Hexagonal ScZn2Te3Cl from first principles

This crystal was built from ScZn2Te3F (P-6m2; itself a randomly generated crystal) by replacing F by Cl.

How was it computed?
The geometry is from PBEsol (420 eV cutoff) under symmetry constraints. Single-point runs followed with the hybrid HSE06. Values from the machine-learned potential PET-MAD-S 1.6 and r2SCAN follow a separate relaxation.

Computing times, on virtual CPUs of a shared Intel Xeon (Granite Rapids) server
Method | k-points | One run
PBEsol | 11×11×4 | 2.9 min on 1 CPU
r2SCAN | 11×11×4 | 3.4 min on 1 CPU
HSE06 | 6×6×2 | 2.8 min on 2 CPUs
PET-MAD-S 1.6 | n/a | 1.1 s on 1 CPU
One run is the wall time to compute the 7-atom cell from scratch, at fixed geometry with those k-points, plus any analysis of its bands, orbitals and charges, which differs between methods.

A machine-learned potential finds that this structure, once disturbed, distorts and gains at least 260 meV per atom. Spin-orbit coupling is left out of the properties listed below, though the crystal holds Te.

Where are the atoms?
The crystal is hexagonal (P-6m2). Its primitive cell in extended XYZ format, in Å:
7
Lattice="4.1896 0 0 -2.0948 3.6283 0 0 0 10.7049" pbc="T T T"
Cl 0 0 5.352
Sc 2.095 1.209 5.352
Zn 0 0 9.137
Zn 0 0 1.568
Te 0 2.419 3.098
Te 0 2.419 7.607
Te 2.095 1.209 0

What does the calculation predict?
Method | Band gap (eV) | Formation energy (eV/atom) | Volume per atom (Å³)
PBEsol | 0.02 | −0.605 | 23.25
HSE06 | 0.57 | n/a | n/a
PET-MAD-S 1.6 | n/a | −0.712 | 24.20
r2SCAN | 0.32 | −0.707 | 24.23

What is known of its stability?
At 0 K, PET-MAD-S 1.6 finds it unstable, with imaginary vibration at the zone centre (down to 100i cm⁻¹).